Relaxed structures from a DFT study of CO adsorbed on Rh(111) precovered with 6.0 O per nm²

They can include metastable forms and reference structures, such as a clean host or a free molecule. Learned potentials proposed many of the starting structures, and made any amorphous part.

A slab (O6Rh64), relaxed in rev-vdW-DF2 with the first 32 atoms held:
70
Lattice="10.7803 0 0 -5.3901 9.336 0 0 0 22.5" pbc="T T F"
Rh 0 1.556 6
Rh 2.695 1.556 6
Rh 5.39 1.556 6
Rh 8.085 1.556 6
Rh -1.347 3.89 6
Rh 1.347 3.89 6
Rh 4.043 3.89 6
Rh 6.738 3.89 6
Rh -2.695 6.224 6
Rh 0 6.224 6
Rh 2.695 6.224 6
Rh 5.39 6.224 6
Rh -4.043 8.558 6
Rh -1.348 8.558 6
Rh 1.348 8.558 6
Rh 4.043 8.558 6
Rh 1.347 0.778 8.2
Rh 4.043 0.778 8.2
Rh 6.738 0.778 8.2
Rh 9.433 0.778 8.2
Rh 0 3.112 8.2
Rh 2.695 3.112 8.2
Rh 5.39 3.112 8.2
Rh 8.085 3.112 8.2
Rh -1.347 5.446 8.2
Rh 1.347 5.446 8.2
Rh 4.043 5.446 8.2
Rh 6.738 5.446 8.2
Rh -2.695 7.78 8.2
Rh 0 7.78 8.2
Rh 2.695 7.78 8.2
Rh 5.39 7.78 8.2
Rh 5.391 0.007 10.33
Rh 8.081 -0.001 10.338
Rh 1.354 2.342 10.349
Rh 2.696 4.675 10.33
Rh 5.386 4.667 10.338
Rh -1.341 7.01 10.349
Rh 2.695 0.004 10.354
Rh -1.344 2.33 10.399
Rh 4.042 2.348 10.428
Rh 6.735 2.324 10.393
Rh 0 4.672 10.354
Rh 8.075 4.665 10.358
Rh -4.039 6.998 10.399
Rh 1.347 7.016 10.428
Rh 4.04 6.992 10.393
Rh 5.38 9.333 10.358
Rh 2.665 1.533 12.571
Rh 0.023 1.607 12.594
Rh 5.377 1.553 12.595
Rh 8.127 1.619 12.598
Rh -1.356 3.884 12.611
Rh 1.361 3.896 12.573
Rh 6.726 3.861 12.581
Rh -0.03 6.201 12.571
Rh 2.683 6.221 12.595
Rh -2.672 6.275 12.594
Rh 5.432 6.287 12.598
Rh 4.031 8.529 12.581
Rh -4.051 8.552 12.611
Rh -1.334 8.564 12.572
Rh 4.041 3.845 12.736
Rh 1.346 8.513 12.736
O 8.19 0.086 13.83
O 5.494 4.754 13.83
O 5.288 0.041 13.858
O 1.336 0.776 13.856
O 2.591 4.709 13.858
O -1.359 5.445 13.856

A slab (O6Rh64), relaxed in rev-vdW-DF2 with the first 32 atoms held:
70
Lattice="10.7803 0 0 -5.3901 9.336 0 0 0 22.5" pbc="T T F"
Rh 0 1.556 6
Rh 2.695 1.556 6
Rh 5.39 1.556 6
Rh 8.085 1.556 6
Rh -1.347 3.89 6
Rh 1.347 3.89 6
Rh 4.043 3.89 6
Rh 6.738 3.89 6
Rh -2.695 6.224 6
Rh 0 6.224 6
Rh 2.695 6.224 6
Rh 5.39 6.224 6
Rh -4.043 8.558 6
Rh -1.348 8.558 6
Rh 1.348 8.558 6
Rh 4.043 8.558 6
Rh 1.347 0.778 8.2
Rh 4.043 0.778 8.2
Rh 6.738 0.778 8.2
Rh 9.433 0.778 8.2
Rh 0 3.112 8.2
Rh 2.695 3.112 8.2
Rh 5.39 3.112 8.2
Rh 8.085 3.112 8.2
Rh -1.347 5.446 8.2
Rh 1.347 5.446 8.2
Rh 4.043 5.446 8.2
Rh 6.738 5.446 8.2
Rh -2.695 7.78 8.2
Rh 0 7.78 8.2
Rh 2.695 7.78 8.2
Rh 5.39 7.78 8.2
Rh 2.695 -0.001 10.347
Rh 8.08 0.001 10.334
Rh 1.342 2.333 10.341
Rh 6.737 2.327 10.336
Rh -0.007 4.67 10.337
Rh 2.695 4.669 10.337
Rh -1.351 7.008 10.348
Rh 4.044 2.33 10.397
Rh 9.414 2.321 10.416
Rh 5.394 4.663 10.36
Rh 8.077 4.668 10.388
Rh -4.041 7.004 10.422
Rh 1.347 7.001 10.398
Rh 4.043 7.009 10.363
Rh 0.001 9.334 10.408
Rh 5.389 9.326 10.382
Rh 1.331 3.889 12.511
Rh 5.305 1.536 12.606
Rh -0.004 1.596 12.573
Rh 2.693 1.617 12.604
Rh -1.316 3.868 12.571
Rh 3.994 3.885 12.586
Rh 6.729 3.881 12.569
Rh 0.04 6.204 12.606
Rh 2.668 6.19 12.588
Rh 5.346 6.203 12.611
Rh 1.29 8.492 12.601
Rh -1.343 8.573 12.608
Rh 4.015 8.566 12.572
Rh 8.112 1.574 12.714
Rh -2.745 6.186 12.703
Rh -4.107 8.544 12.7
O 1.331 0.896 13.848
O 6.598 2.376 13.821
O -1.264 5.377 13.846
O 2.643 9.21 13.831
O 3.999 5.423 13.861
O -2.638 7.82 13.857

A slab (O6Rh64), relaxed in rev-vdW-DF2 with the first 32 atoms held:
70
Lattice="10.7803 0 0 -5.3901 9.336 0 0 0 22.5" pbc="T T F"
Rh 0 1.556 6
Rh 2.695 1.556 6
Rh 5.39 1.556 6
Rh 8.085 1.556 6
Rh -1.347 3.89 6
Rh 1.347 3.89 6
Rh 4.043 3.89 6
Rh 6.738 3.89 6
Rh -2.695 6.224 6
Rh 0 6.224 6
Rh 2.695 6.224 6
Rh 5.39 6.224 6
Rh -4.043 8.558 6
Rh -1.348 8.558 6
Rh 1.348 8.558 6
Rh 4.043 8.558 6
Rh 1.347 0.778 8.2
Rh 4.043 0.778 8.2
Rh 6.738 0.778 8.2
Rh 9.433 0.778 8.2
Rh 0 3.112 8.2
Rh 2.695 3.112 8.2
Rh 5.39 3.112 8.2
Rh 8.085 3.112 8.2
Rh -1.347 5.446 8.2
Rh 1.347 5.446 8.2
Rh 4.043 5.446 8.2
Rh 6.738 5.446 8.2
Rh -2.695 7.78 8.2
Rh 0 7.78 8.2
Rh 2.695 7.78 8.2
Rh 5.39 7.78 8.2
Rh 5.398 0.005 10.339
Rh 8.081 -0.001 10.332
Rh -0.006 4.673 10.334
Rh 2.696 4.669 10.342
Rh 5.388 4.668 10.349
Rh 8.082 4.671 10.345
Rh 2.703 0 10.359
Rh 1.35 2.345 10.356
Rh 4.043 2.336 10.398
Rh 6.737 2.333 10.406
Rh 9.436 2.323 10.375
Rh -1.334 7.006 10.388
Rh 1.36 7.019 10.405
Rh 4.041 6.994 10.415
Rh 6.732 7.008 10.396
Rh 5.385 9.326 10.357
Rh -1.352 3.846 12.517
Rh 0.023 1.598 12.579
Rh 2.671 1.613 12.585
Rh 5.356 1.637 12.598
Rh 8.113 1.621 12.605
Rh 1.296 3.918 12.583
Rh 4.03 3.856 12.615
Rh 6.769 3.885 12.604
Rh -0.046 6.211 12.58
Rh -2.658 6.266 12.585
Rh -1.347 8.515 12.574
Rh -4.052 8.611 12.601
Rh 4.009 8.576 12.571
Rh 2.669 6.229 12.686
Rh 5.411 6.287 12.698
Rh 1.345 8.593 12.707
O 5.246 0.103 13.82
O 4.047 5.368 13.849
O 6.854 5.422 13.845
O 8.19 0.106 13.856
O 1.338 0.826 13.856
O 1.217 5.412 13.861

A slab (O6Rh64), relaxed in rev-vdW-DF2 with the first 32 atoms held:
70
Lattice="10.7803 0 0 -5.3901 9.336 0 0 0 22.5" pbc="T T F"
Rh 0 1.556 6
Rh 2.695 1.556 6
Rh 5.39 1.556 6
Rh 8.085 1.556 6
Rh -1.347 3.89 6
Rh 1.347 3.89 6
Rh 4.043 3.89 6
Rh 6.738 3.89 6
Rh -2.695 6.224 6
Rh 0 6.224 6
Rh 2.695 6.224 6
Rh 5.39 6.224 6
Rh -4.043 8.558 6
Rh -1.348 8.558 6
Rh 1.348 8.558 6
Rh 4.043 8.558 6
Rh 1.347 0.778 8.2
Rh 4.043 0.778 8.2
Rh 6.738 0.778 8.2
Rh 9.433 0.778 8.2
Rh 0 3.112 8.2
Rh 2.695 3.112 8.2
Rh 5.39 3.112 8.2
Rh 8.085 3.112 8.2
Rh -1.347 5.446 8.2
Rh 1.347 5.446 8.2
Rh 4.043 5.446 8.2
Rh 6.738 5.446 8.2
Rh -2.695 7.78 8.2
Rh 0 7.78 8.2
Rh 2.695 7.78 8.2
Rh 5.39 7.78 8.2
Rh 5.392 0 10.337
Rh 10.779 0.001 10.334
Rh 6.74 2.327 10.32
Rh 0.003 4.672 10.32
Rh 2.696 4.67 10.332
Rh 6.736 7.002 10.318
Rh 8.08 0.001 10.385
Rh -1.345 2.338 10.386
Rh 1.349 2.34 10.41
Rh 4.051 2.332 10.4
Rh -2.695 4.667 10.389
Rh 5.39 4.662 10.386
Rh -1.346 7.002 10.381
Rh 1.352 6.99 10.392
Rh 4.057 7.008 10.394
Rh -2.701 9.33 10.406
Rh 2.695 1.555 12.527
Rh -0.011 1.547 12.575
Rh 8.078 1.589 12.576
Rh -1.332 3.893 12.565
Rh 4.026 3.91 12.576
Rh 6.731 3.877 12.564
Rh -2.712 6.241 12.563
Rh -0.023 6.21 12.576
Rh 5.415 6.209 12.573
Rh 2.719 6.278 12.617
Rh -1.333 8.548 12.576
Rh 1.373 8.519 12.618
Rh 3.988 8.555 12.617
Rh 5.358 1.573 12.754
Rh 1.35 3.846 12.755
Rh -4.008 8.585 12.762
O 10.657 0.064 13.858
O 6.824 2.407 13.866
O -0.107 4.719 13.863
O 2.793 4.749 13.859
O 6.739 6.891 13.864
O -0.002 9.21 13.859

A slab (CO7Rh64), relaxed in rev-vdW-DF2 with the first 32 atoms held:
72
Lattice="10.7803 0 0 -5.3901 9.336 0 0 0 22.5" pbc="T T F"
Rh 0 1.556 6
Rh 2.695 1.556 6
Rh 5.39 1.556 6
Rh 8.085 1.556 6
Rh -1.347 3.89 6
Rh 1.347 3.89 6
Rh 4.043 3.89 6
Rh 6.738 3.89 6
Rh -2.695 6.224 6
Rh 0 6.224 6
Rh 2.695 6.224 6
Rh 5.39 6.224 6
Rh -4.043 8.558 6
Rh -1.348 8.558 6
Rh 1.348 8.558 6
Rh 4.043 8.558 6
Rh 1.347 0.778 8.2
Rh 4.043 0.778 8.2
Rh 6.738 0.778 8.2
Rh 9.433 0.778 8.2
Rh 0 3.112 8.2
Rh 2.695 3.112 8.2
Rh 5.39 3.112 8.2
Rh 8.085 3.112 8.2
Rh -1.347 5.446 8.2
Rh 1.347 5.446 8.2
Rh 4.043 5.446 8.2
Rh 6.738 5.446 8.2
Rh -2.695 7.78 8.2
Rh 0 7.78 8.2
Rh 2.695 7.78 8.2
Rh 5.39 7.78 8.2
Rh -1.346 2.336 10.347
Rh -2.696 4.673 10.346
Rh 2.69 4.669 10.332
Rh 1.346 6.995 10.333
Rh -2.7 9.333 10.347
Rh 5.389 9.333 10.348
Rh 1.348 2.325 10.399
Rh 4.041 2.339 10.362
Rh 6.742 2.336 10.416
Rh 0.002 4.667 10.404
Rh 5.39 4.663 10.381
Rh -4.049 7.011 10.354
Rh -1.353 7.003 10.399
Rh 4.03 6.992 10.419
Rh 0.001 9.331 10.359
Rh 2.693 9.334 10.386
Rh 0.025 1.55 12.607
Rh 2.683 1.53 12.578
Rh 5.356 1.54 12.605
Rh 1.292 3.83 12.597
Rh -1.338 3.906 12.603
Rh 4.01 3.901 12.57
Rh -0.078 6.202 12.603
Rh -2.693 6.267 12.604
Rh 5.392 6.251 12.564
Rh 1.341 8.542 12.562
Rh 4.063 8.545 12.565
Rh -1.377 8.562 12.579
Rh 8.032 1.519 12.695
Rh 6.674 3.871 12.693
Rh 2.722 6.241 12.717
Rh -4.054 8.558 12.703
O 9.49 0.72 13.847
O 2.646 4.541 13.834
O 6.717 5.534 13.847
O 1.21 7.046 13.823
O 4.026 0.77 13.861
O 8.145 3.152 13.851
C -4.028 8.592 14.546
O -4.009 8.613 15.695

A slab (CO7Rh64), relaxed in rev-vdW-DF2 with the first 32 atoms held:
72
Lattice="10.7803 0 0 -5.3901 9.336 0 0 0 22.5" pbc="T T F"
Rh 0 1.556 6
Rh 2.695 1.556 6
Rh 5.39 1.556 6
Rh 8.085 1.556 6
Rh -1.347 3.89 6
Rh 1.347 3.89 6
Rh 4.043 3.89 6
Rh 6.738 3.89 6
Rh -2.695 6.224 6
Rh 0 6.224 6
Rh 2.695 6.224 6
Rh 5.39 6.224 6
Rh -4.043 8.558 6
Rh -1.348 8.558 6
Rh 1.348 8.558 6
Rh 4.043 8.558 6
Rh 1.347 0.778 8.2
Rh 4.043 0.778 8.2
Rh 6.738 0.778 8.2
Rh 9.433 0.778 8.2
Rh 0 3.112 8.2
Rh 2.695 3.112 8.2
Rh 5.39 3.112 8.2
Rh 8.085 3.112 8.2
Rh -1.347 5.446 8.2
Rh 1.347 5.446 8.2
Rh 4.043 5.446 8.2
Rh 6.738 5.446 8.2
Rh -2.695 7.78 8.2
Rh 0 7.78 8.2
Rh 2.695 7.78 8.2
Rh 5.39 7.78 8.2
Rh 9.428 2.336 10.335
Rh 2.691 4.668 10.333
Rh 8.08 4.675 10.344
Rh 1.346 6.999 10.349
Rh -0.006 9.333 10.334
Rh 5.386 9.328 10.349
Rh 1.34 2.325 10.372
Rh 4.041 2.33 10.372
Rh 6.745 2.332 10.415
Rh -0.001 4.669 10.393
Rh 5.39 4.665 10.38
Rh -1.348 7.001 10.396
Rh 4.028 6.992 10.424
Rh 6.73 7.011 10.352
Rh -2.697 9.33 10.365
Rh 2.678 9.332 10.408
Rh 2.663 1.553 12.498
Rh 0.03 1.55 12.597
Rh 5.365 1.581 12.581
Rh 1.29 3.831 12.585
Rh -1.329 3.91 12.6
Rh 4.038 3.852 12.579
Rh -0.071 6.172 12.598
Rh -2.698 6.261 12.595
Rh 5.397 6.265 12.573
Rh -1.38 8.549 12.584
Rh 4.069 8.552 12.581
Rh 8.103 1.55 12.676
Rh 6.688 3.89 12.699
Rh 2.743 6.245 12.698
Rh -4.013 8.581 12.709
Rh 1.337 8.564 12.688
O 5.261 0.085 13.832
O 2.667 4.526 13.803
O 1.235 6.928 13.828
O 9.524 0.724 13.86
O 8.155 3.167 13.856
O 6.724 5.551 13.859
C -3.973 8.628 14.551
O -3.948 8.651 15.7

A slab (CO7Rh64), relaxed in rev-vdW-DF2 with the first 32 atoms held:
72
Lattice="10.7803 0 0 -5.3901 9.336 0 0 0 22.5" pbc="T T F"
Rh 0 1.556 6
Rh 2.695 1.556 6
Rh 5.39 1.556 6
Rh 8.085 1.556 6
Rh -1.347 3.89 6
Rh 1.347 3.89 6
Rh 4.043 3.89 6
Rh 6.738 3.89 6
Rh -2.695 6.224 6
Rh 0 6.224 6
Rh 2.695 6.224 6
Rh 5.39 6.224 6
Rh -4.043 8.558 6
Rh -1.348 8.558 6
Rh 1.348 8.558 6
Rh 4.043 8.558 6
Rh 1.347 0.778 8.2
Rh 4.043 0.778 8.2
Rh 6.738 0.778 8.2
Rh 9.433 0.778 8.2
Rh 0 3.112 8.2
Rh 2.695 3.112 8.2
Rh 5.39 3.112 8.2
Rh 8.085 3.112 8.2
Rh -1.347 5.446 8.2
Rh 1.347 5.446 8.2
Rh 4.043 5.446 8.2
Rh 6.738 5.446 8.2
Rh -2.695 7.78 8.2
Rh 0 7.78 8.2
Rh 2.695 7.78 8.2
Rh 5.39 7.78 8.2
Rh -0.001 0.001 10.338
Rh 4.04 2.329 10.334
Rh 9.429 2.335 10.341
Rh 2.692 4.665 10.335
Rh 8.08 4.674 10.348
Rh -1.342 7.003 10.306
Rh 6.736 6.998 10.343
Rh 8.093 0.004 10.411
Rh 1.351 2.334 10.403
Rh 6.734 2.32 10.381
Rh -0.005 4.666 10.397
Rh 5.371 4.653 10.423
Rh 1.343 6.999 10.396
Rh 4.029 7.002 10.392
Rh -2.695 9.326 10.4
Rh -0.003 9.33 10.401
Rh 2.637 1.498 12.598
Rh 5.354 1.549 12.572
Rh 0.023 1.577 12.608
Rh -1.358 3.899 12.588
Rh 1.272 3.865 12.602
Rh 6.746 3.945 12.576
Rh -2.691 6.231 12.584
Rh -0.036 6.22 12.581
Rh 2.669 6.213 12.569
Rh 5.435 6.207 12.576
Rh -1.372 8.536 12.584
Rh -4.05 8.554 12.585
Rh 8.042 1.569 12.686
Rh 4.074 3.911 12.724
Rh 4.026 8.523 12.692
Rh 1.339 8.555 12.697
O 9.505 0.828 13.849
O 3.993 2.205 13.835
O 2.555 4.711 13.829
O -1.37 6.989 13.846
O 8.061 3.231 13.865
O 5.475 7.709 13.862
C 1.302 8.545 14.546
O 1.287 8.541 15.696

A slab (CO7Rh64), relaxed in rev-vdW-DF2 with the first 32 atoms held:
72
Lattice="10.7803 0 0 -5.3901 9.336 0 0 0 22.5" pbc="T T F"
Rh 0 1.556 6
Rh 2.695 1.556 6
Rh 5.39 1.556 6
Rh 8.085 1.556 6
Rh -1.347 3.89 6
Rh 1.347 3.89 6
Rh 4.043 3.89 6
Rh 6.738 3.89 6
Rh -2.695 6.224 6
Rh 0 6.224 6
Rh 2.695 6.224 6
Rh 5.39 6.224 6
Rh -4.043 8.558 6
Rh -1.348 8.558 6
Rh 1.348 8.558 6
Rh 4.043 8.558 6
Rh 1.347 0.778 8.2
Rh 4.043 0.778 8.2
Rh 6.738 0.778 8.2
Rh 9.433 0.778 8.2
Rh 0 3.112 8.2
Rh 2.695 3.112 8.2
Rh 5.39 3.112 8.2
Rh 8.085 3.112 8.2
Rh -1.347 5.446 8.2
Rh 1.347 5.446 8.2
Rh 4.043 5.446 8.2
Rh 6.738 5.446 8.2
Rh -2.695 7.78 8.2
Rh 0 7.78 8.2
Rh 2.695 7.78 8.2
Rh 5.39 7.78 8.2
Rh 8.078 0.002 10.331
Rh 1.341 2.333 10.342
Rh 6.731 2.33 10.335
Rh 0 4.667 10.334
Rh 2.697 4.668 10.342
Rh -1.347 7.01 10.345
Rh 5.386 0.006 10.412
Rh 4.038 2.33 10.419
Rh 9.415 2.319 10.415
Rh 5.396 4.66 10.365
Rh 8.081 4.669 10.383
Rh -4.037 7 10.417
Rh 1.35 7.003 10.399
Rh 4.046 7.007 10.359
Rh -2.695 9.334 10.35
Rh 5.39 9.323 10.376
Rh 1.321 3.898 12.51
Rh 0.002 1.594 12.568
Rh -1.306 3.87 12.564
Rh 6.757 3.881 12.562
Rh 0.049 6.203 12.606
Rh 2.676 6.185 12.588
Rh 5.354 6.204 12.606
Rh 1.282 8.495 12.602
Rh -1.34 8.553 12.602
Rh 4.012 8.562 12.558
Rh 5.357 1.544 12.678
Rh 2.674 1.584 12.658
Rh 8.128 1.564 12.7
Rh 4.009 3.891 12.669
Rh -2.735 6.184 12.695
Rh -4.109 8.533 12.699
O -1.258 5.377 13.848
O 2.647 9.193 13.828
O 1.247 0.834 13.879
O 6.738 2.414 13.853
O 4.014 5.511 13.891
O -2.634 7.807 13.857
C 3.88 2.381 14.102
O 3.927 2.371 15.277

A slab (CO7Rh64), relaxed in rev-vdW-DF2 with the first 32 atoms held:
72
Lattice="10.7803 0 0 -5.3901 9.336 0 0 0 22.5" pbc="T T F"
Rh 0 1.556 6
Rh 2.695 1.556 6
Rh 5.39 1.556 6
Rh 8.085 1.556 6
Rh -1.347 3.89 6
Rh 1.347 3.89 6
Rh 4.043 3.89 6
Rh 6.738 3.89 6
Rh -2.695 6.224 6
Rh 0 6.224 6
Rh 2.695 6.224 6
Rh 5.39 6.224 6
Rh -4.043 8.558 6
Rh -1.348 8.558 6
Rh 1.348 8.558 6
Rh 4.043 8.558 6
Rh 1.347 0.778 8.2
Rh 4.043 0.778 8.2
Rh 6.738 0.778 8.2
Rh 9.433 0.778 8.2
Rh 0 3.112 8.2
Rh 2.695 3.112 8.2
Rh 5.39 3.112 8.2
Rh 8.085 3.112 8.2
Rh -1.347 5.446 8.2
Rh 1.347 5.446 8.2
Rh 4.043 5.446 8.2
Rh 6.738 5.446 8.2
Rh -2.695 7.78 8.2
Rh 0 7.78 8.2
Rh 2.695 7.78 8.2
Rh 5.39 7.78 8.2
Rh 0.002 0.003 10.338
Rh -1.347 2.337 10.34
Rh 4.035 2.33 10.345
Rh 2.695 4.666 10.338
Rh 8.08 4.674 10.346
Rh -1.345 7.004 10.307
Rh 6.737 6.998 10.345
Rh 8.097 0.008 10.398
Rh 1.355 2.337 10.404
Rh 6.733 2.319 10.391
Rh 5.373 4.65 10.425
Rh -0.002 4.667 10.396
Rh 1.339 6.995 10.381
Rh 4.034 7 10.393
Rh -2.695 9.329 10.399
Rh -0.005 9.334 10.386
Rh 2.642 1.503 12.595
Rh 0.027 1.575 12.608
Rh -1.352 3.901 12.579
Rh 1.272 3.872 12.597
Rh 6.756 3.954 12.583
Rh -2.68 6.232 12.584
Rh -0.025 6.227 12.589
Rh 5.436 6.208 12.577
Rh 2.656 6.255 12.577
Rh -1.382 8.521 12.583
Rh -4.045 8.557 12.585
Rh 1.349 8.555 12.592
Rh 5.372 1.54 12.668
Rh 8.073 1.583 12.703
Rh 4.087 3.903 12.71
Rh 4.025 8.521 12.71
O 2.567 4.734 13.8
O 9.529 0.822 13.863
O 3.922 2.258 13.861
O 8.08 3.258 13.873
O -1.357 6.984 13.854
O 5.48 7.709 13.863
C 6.241 0.354 14.146
O 6.238 0.383 15.316
